Relaxed point defects in Y2Hf2O7 (Fd-3m)

Each is one defect in a periodic cell, named by the atoms that it adds and removes. Nearby atoms may have rearranged, and its site needn't be the most stable one. Unless it was free, the lattice is the bulk crystal's, which may come from another functional.

Hf in place of one O atom (Hf17O55Y16, charge +6), loosely relaxed in r2SCAN:
88
Lattice="0 10.4574 0 -10.4574 0 0 0 0 10.4574" pbc="T T T"
Hf -7.859 7.936 0.034
Y -2.585 7.911 0.054
Hf -2.766 2.551 0.25
O -1.354 3.907 0.926
O -6.575 9.684 0.907
O -4 9.596 1.082
O -1.425 1.309 1.316
O -9.042 1.402 1.307
O -9.216 4.312 1.275
O -6.635 3.779 1.363
O -3.938 3.95 1.374
O -0.914 6.478 1.38
O -3.91 6.645 1.351
O -6.927 6.653 1.407
O -9.19 8.832 1.373
O -1.426 9.022 1.848
O -4.077 1.488 1.961
Hf -5.371 10.346 2.44
Hf -2.45 0.084 2.491
Y -10.404 2.749 2.542
Hf -7.873 5.127 2.494
Hf -5.224 3.099 2.637
Y -2.465 5.276 2.572
Hf -10.447 7.76 2.619
Y -5.302 7.26 2.839
Y -8.328 10.41 2.759
O -6.379 1.448 3.334
O -6.077 5.138 3.499
O -8.921 6.597 3.522
O -6.575 9.108 3.756
O -3.965 9.743 3.753
O -8.704 3.882 3.856
O -1.251 3.925 3.953
O -1.227 6.898 4.012
O -9.725 9.116 4.002
O -1.542 0.865 4.078
O -4.118 3.558 4.2
O -9.248 1.297 4.323
O -3.89 6.449 4.334
Hf -7.93 2.619 5.232
Y -8.142 7.904 5.211
Hf -0.096 0.005 5.33
Hf -5.127 5.058 5.323
Y -0.084 5.212 5.324
Hf -2.547 7.748 5.332
Y -2.466 2.652 5.419
Y -5.245 10.318 5.651
O -6.531 3.83 6.134
O -4.2 8.492 6.233
O -1.4 9.168 6.235
O -7.031 1.099 6.302
O -6.252 6.58 6.328
O -9.145 3.474 6.507
O -9.051 9.549 6.534
O -3.882 1.253 6.572
O -1.834 6.487 6.584
O -9.23 6.563 6.571
O -0.844 1.32 6.654
O -3.91 4.267 6.679
O -1.284 3.962 6.942
Y -7.793 5.196 7.688
Hf -5.204 7.679 7.815
Hf -7.88 0.131 7.917
Hf -0.042 2.689 7.939
O -6.139 9.512 7.884
Y -2.409 0.134 7.97
Y -5.111 2.69 7.952
Hf -2.616 5.168 7.992
Y -10.388 7.855 8.056
O -9.187 1.381 8.805
O -4.028 6.388 8.769
O -3.909 8.97 8.942
O -6.507 4.058 9.034
O -9.503 4.071 9.079
O -6.562 1.227 9.227
O -1.368 1.853 9.233
O -1.33 6.215 9.179
O -6.583 7.022 9.164
O -8.736 9.234 9.183
O -3.521 3.825 9.257
O -1.175 9.233 9.259
O -3.911 1.221 9.486
O -9.232 6.697 9.784
Hf -5.199 10.23 9.805
Y -7.953 2.787 10.289
Y -10.336 0.134 10.417
Hf -0.062 5.246 10.45
Y -5.227 5.293 10.402

Hf in place of one O atom (Hf17O55Y16, charge -2, atomic moments summing to 1.6 μB), loosely relaxed in r2SCAN:
88
Lattice="0 10.4574 0 -10.4574 0 0 0 0 10.4574" pbc="T T T"
Hf -2.747 2.601 0.002
Hf -7.648 7.963 0.009
O -1.281 3.877 0.72
O -6.35 9.21 1.14
O -3.765 9.799 1.184
O -9.171 1.322 1.29
O -1.646 1.351 1.258
O -3.91 3.749 1.328
O -9.171 4.353 1.295
O -0.931 6.496 1.283
O -3.91 6.641 1.29
O -6.881 6.454 1.361
O -6.611 3.766 1.468
O -8.953 8.565 1.496
O -1.133 9.176 1.61
Y -0.076 2.77 2.404
Hf -2.349 0.008 2.596
Hf -5.241 0.059 2.571
Hf -10.421 7.706 2.619
Hf -5.237 2.937 2.697
Hf -7.745 5.038 2.708
Y -2.645 5.371 2.679
Y -5.413 7.551 2.7
Y -8.223 10.329 2.731
O -3.748 1.444 3.28
O -9.284 6.306 3.551
O -8.884 3.71 3.846
O -1.274 3.994 3.849
O -1.526 7.137 3.786
O -3.694 9.29 3.805
O -1.118 0.982 3.881
O -6.325 1.493 3.881
O -6.569 9.191 3.892
O -4.039 3.969 4
O -6.729 6.284 4.045
O -9.64 8.992 4.065
O -4.086 6.547 4.265
O -8.923 1.088 4.517
Hf -7.646 2.601 5.111
Y -2.591 2.622 5.153
Y -10.304 5.008 5.238
Hf -5.37 5.113 5.171
Hf -2.786 7.912 5.183
Y -7.907 7.825 5.261
Hf -10.415 10.442 5.351
Y -5.399 10.375 5.531
O -1.495 9.26 5.986
O -6.574 3.893 6.32
O -3.9 1.334 6.437
O -9.142 3.41 6.413
O -1.97 6.591 6.449
O -0.929 1.332 6.541
O -4.081 8.811 6.536
O -6.863 1.264 6.633
O -3.983 4.29 6.55
O -9.182 6.491 6.567
O -6.12 6.482 6.605
O -9.263 9.512 6.747
O -6.716 9.036 6.802
O -1.279 3.987 6.907
Y -2.609 10.456 7.748
Hf -10.435 2.644 7.802
Y -5.195 2.675 7.82
Y -7.72 5.269 7.845
Hf -2.674 5.283 7.782
Y -10.32 7.839 8.027
Hf -5.354 7.913 7.97
Hf -7.747 10.366 8.036
O -9.183 1.307 8.727
O -3.96 6.533 8.792
O -1.334 1.78 9.14
O -6.498 3.949 9.129
O -3.539 3.93 9.147
O -9.488 3.978 9.079
O -1.271 6.178 9.071
O -4.037 9.088 9.118
O -1.273 9.201 9.08
O -6.541 6.757 9.201
O -6.628 1.143 9.317
O -3.946 1.299 9.322
O -8.887 9.211 9.343
O -9.11 6.638 9.603
Hf -5.246 10.381 10.15
Y -0.071 0.171 10.313
Y -7.91 2.707 10.366
Y -5.179 5.244 10.403
Hf -10.424 5.271 10.406
Y -2.59 7.892 10.424

Hf in place of one O atom (Hf17O55Y16, charge -4, atomic moments summing to 1.6 μB), loosely relaxed in r2SCAN:
88
Lattice="0 10.4574 0 -10.4574 0 0 0 0 10.4574" pbc="T T T"
Hf -7.662 7.94 0.001
O -1.342 3.97 1.042
O -6.34 9.177 1.129
O -1.611 1.396 1.223
O -0.93 6.519 1.235
O -3.781 9.838 1.173
O -9.16 1.305 1.31
O -3.931 3.736 1.279
O -9.202 4.313 1.269
O -3.906 6.629 1.292
O -6.895 6.452 1.364
O -6.623 3.765 1.456
O -8.971 8.593 1.478
O -1.145 9.192 1.622
Hf -2.366 0.065 2.55
Y -0.055 2.738 2.48
Hf -5.263 0.04 2.576
Y -2.586 5.288 2.589
Hf -10.443 7.702 2.59
Hf -5.227 2.933 2.662
Hf -7.764 5.032 2.681
Y -5.39 7.528 2.71
Y -8.226 10.329 2.742
O -3.779 1.446 3.237
O -9.274 6.323 3.512
O -1.503 7.082 3.794
O -3.662 9.284 3.795
O -1.142 0.985 3.881
O -6.338 1.487 3.897
O -8.883 3.735 3.864
O -1.263 3.981 3.878
O -6.572 9.173 3.897
O -4.025 3.969 3.972
O -6.732 6.262 4.048
O -9.651 8.999 4.069
O -4.095 6.555 4.302
O -8.966 1.129 4.486
Hf -7.661 2.611 5.131
Y -2.587 2.692 5.213
Y -10.312 5.024 5.232
Hf -5.336 5.1 5.181
Y -7.907 7.826 5.247
Hf -2.754 7.862 5.207
Hf -10.442 0.019 5.37
Y -5.387 10.358 5.541
O -1.491 9.262 6
O -6.552 3.877 6.323
O -3.906 1.319 6.442
O -9.146 3.456 6.455
O -3.939 4.26 6.549
O -1.961 6.56 6.492
O -4.088 8.771 6.52
O -6.89 1.251 6.621
O -0.931 1.369 6.556
O -9.175 6.511 6.558
O -6.099 6.464 6.607
O -1.286 3.979 6.718
O -9.265 9.556 6.745
O -6.726 9.024 6.81
Y -2.585 0.021 7.784
Y -5.199 2.669 7.846
Y -7.736 5.235 7.836
Hf -0.085 2.757 7.914
Hf -2.561 5.174 7.893
Y -10.309 7.845 8.042
Hf -5.334 7.89 7.972
Hf -7.761 10.391 8.038
O -9.2 1.342 8.761
O -3.937 6.519 8.805
O -1.341 1.567 9.106
O -6.515 3.944 9.127
O -3.723 3.94 9.13
O -9.339 4 9.069
O -1.284 6.354 9.081
O -4.027 9.096 9.109
O -1.261 9.192 9.091
O -6.548 6.749 9.196
O -6.62 1.158 9.305
O -3.929 1.333 9.335
O -8.881 9.206 9.332
O -9.144 6.616 9.61
Hf -5.226 10.41 10.141
Y -0.052 0.129 10.338
Hf -2.537 2.769 10.301
Hf -0.084 5.159 10.308
Y -7.923 2.707 10.364
Y -5.197 5.226 10.398
Y -2.581 7.855 10.378

Hf in place of one O atom (Hf17O55Y16, charge +3, atomic moments summing to 0.6 μB), loosely relaxed in r2SCAN:
88
Lattice="0 10.4574 0 -10.4574 0 0 0 0 10.4574" pbc="T T T"
O -1.31 3.957 0.818
O -1.543 1.38 1.241
O -9.208 4.342 1.233
O -6.423 9.519 1.212
O -3.79 9.772 1.162
O -9.102 1.306 1.32
O -3.88 3.675 1.324
O -6.837 6.518 1.329
O -0.927 6.522 1.293
O -3.892 6.589 1.292
O -6.57 3.795 1.508
O -8.876 8.498 1.57
O -1.097 9.169 1.612
Y -2.47 5.275 2.447
Hf -2.24 0.048 2.54
Y -10.441 2.729 2.493
Hf -7.887 5.138 2.546
Hf -5.174 2.836 2.59
Hf -10.414 7.729 2.624
Hf -5.149 10.297 2.631
Y -5.348 7.319 2.781
Y -8.233 10.296 2.773
O -3.786 1.365 2.972
O -6.326 1.286 3.558
O -9.261 6.288 3.563
O -8.406 3.552 3.651
O -3.665 9.3 3.755
O -1.145 0.973 3.903
O -1.282 3.978 3.888
O -1.414 7.009 3.888
O -6.444 9.066 3.878
O -6.608 5.945 3.958
O -4.408 3.811 4.072
O -9.637 9.001 4.074
O -4.02 6.508 4.35
O -8.952 1.056 4.54
Hf -2.748 7.909 5.203
Hf -7.86 2.567 5.29
Y -2.546 2.703 5.312
Y -0.254 5.418 5.312
Y -7.891 7.756 5.306
Hf -5.267 5.206 5.373
Hf -10.452 10.414 5.383
Y -5.415 10.331 5.614
O -1.482 9.23 6.076
O -6.57 3.881 6.196
O -9.229 3.479 6.35
O -3.927 1.317 6.431
O -1.912 6.562 6.449
O -0.963 1.363 6.527
O -4.121 8.737 6.475
O -6.853 1.264 6.635
O -3.947 4.296 6.608
O -6.229 6.542 6.57
O -9.233 6.56 6.581
O -6.735 9.068 6.832
O -9.266 9.559 6.778
O -1.339 4.005 6.918
Y -2.578 0.045 7.776
Y -5.219 2.668 7.832
Hf -0.016 2.677 7.784
Y -7.809 5.273 7.832
Hf -2.674 5.317 7.875
Y -10.335 7.931 8.045
Hf -5.38 7.928 7.992
Hf -7.781 10.398 8.063
O -9.17 1.381 8.711
O -3.992 6.566 8.781
O -9.529 4.036 9.033
O -4.044 9.141 9.049
O -1.322 1.81 9.119
O -6.538 3.958 9.088
O -1.303 6.253 9.098
O -1.283 9.252 9.125
O -3.519 3.971 9.185
O -6.582 6.759 9.174
O -6.621 1.154 9.367
O -3.945 1.338 9.37
O -8.883 9.264 9.384
O -9.127 6.681 9.634
Hf -5.228 10.368 10.114
Y -0.036 0.213 10.307
Y -7.974 2.751 10.315
Hf -2.678 2.62 10.433
Y -5.21 5.251 10.365
Hf -0.002 5.311 10.369
Y -2.596 7.914 10.399
Hf -7.685 7.965 10.45

Hf in place of one O atom (Hf17O55Y16, charge +5, atomic moments summing to 0.6 μB), loosely relaxed in r2SCAN:
88
Lattice="0 10.4574 0 -10.4574 0 0 0 0 10.4574" pbc="T T T"
Hf -2.67 2.578 0.004
Y -2.566 7.999 0.216
O -1.353 3.941 0.849
O -9.225 4.341 1.141
O -1.485 1.322 1.205
O -3.947 3.749 1.226
O -9.066 1.304 1.303
O -6.617 3.716 1.337
O -6.961 6.532 1.335
O -0.96 6.517 1.347
O -3.964 6.61 1.31
O -3.793 9.828 1.317
O -6.399 9.647 1.381
O -9.011 8.589 1.54
O -1.202 9.112 1.756
Y -10.448 2.745 2.418
Hf -7.911 5.026 2.486
Y -2.514 5.21 2.474
Hf -2.249 0.122 2.594
Hf -5.167 3.11 2.651
Y -5.443 7.333 2.724
Hf -10.419 7.693 2.689
Hf -5.154 0.021 2.795
Y -8.23 10.285 2.75
O -3.755 1.55 2.972
O -6.132 5.129 3.49
O -6.29 1.542 3.641
O -8.585 3.509 3.616
O -9.087 6.338 3.566
O -1.176 3.986 3.832
O -1.064 1.032 3.909
O -3.933 3.996 3.964
O -1.412 6.963 3.961
O -6.437 9.165 3.995
O -3.617 9.524 3.968
O -9.675 8.998 4.107
O -4.168 6.755 4.443
O -8.81 0.931 4.669
Hf -7.75 2.541 5.166
Y -2.497 2.695 5.198
Y -0.179 5.373 5.239
Hf -2.724 7.95 5.241
Hf -5.139 5.159 5.278
Hf -10.449 10.453 5.371
Y -8.037 8.029 5.525
Y -5.286 10.271 5.749
O -6.472 3.86 6.094
O -1.415 9.219 6.176
O -6.343 6.552 6.294
O -9.087 3.471 6.365
O -3.841 1.308 6.461
O -0.904 1.372 6.544
O -3.886 4.18 6.496
O -1.859 6.601 6.529
O -6.779 1.291 6.596
O -9.298 6.578 6.591
O -4.014 8.713 6.677
O -1.278 4.018 6.8
O -9.278 9.524 6.822
O -6.669 9.125 7.066
Y -7.818 5.145 7.586
Hf -10.442 2.76 7.749
Y -2.425 0.21 7.808
Y -5.177 2.647 7.781
Hf -2.675 5.179 7.825
Y -0.298 7.784 7.838
Hf -7.863 0.117 7.946
Hf -5.39 7.689 7.857
O -4.252 6.211 8.463
O -9.185 1.439 8.709
O -6.555 3.946 8.977
O -9.558 4.153 8.971
O -1.284 1.872 9.106
O -3.505 3.807 9.099
O -6.784 6.807 9.071
O -1.533 6.205 9.177
O -1.336 9.249 9.203
O -6.532 1.084 9.28
O -4.625 8.778 9.414
O -3.823 1.157 9.453
O -8.412 9.475 9.516
O -9.478 6.884 9.675
Y -10.388 0.166 10.336
Y -7.957 2.764 10.269
Y -5.273 5.207 10.303
Hf -5.203 10.419 10.278
Hf -0.119 5.307 10.362
Hf -7.952 7.799 10.444
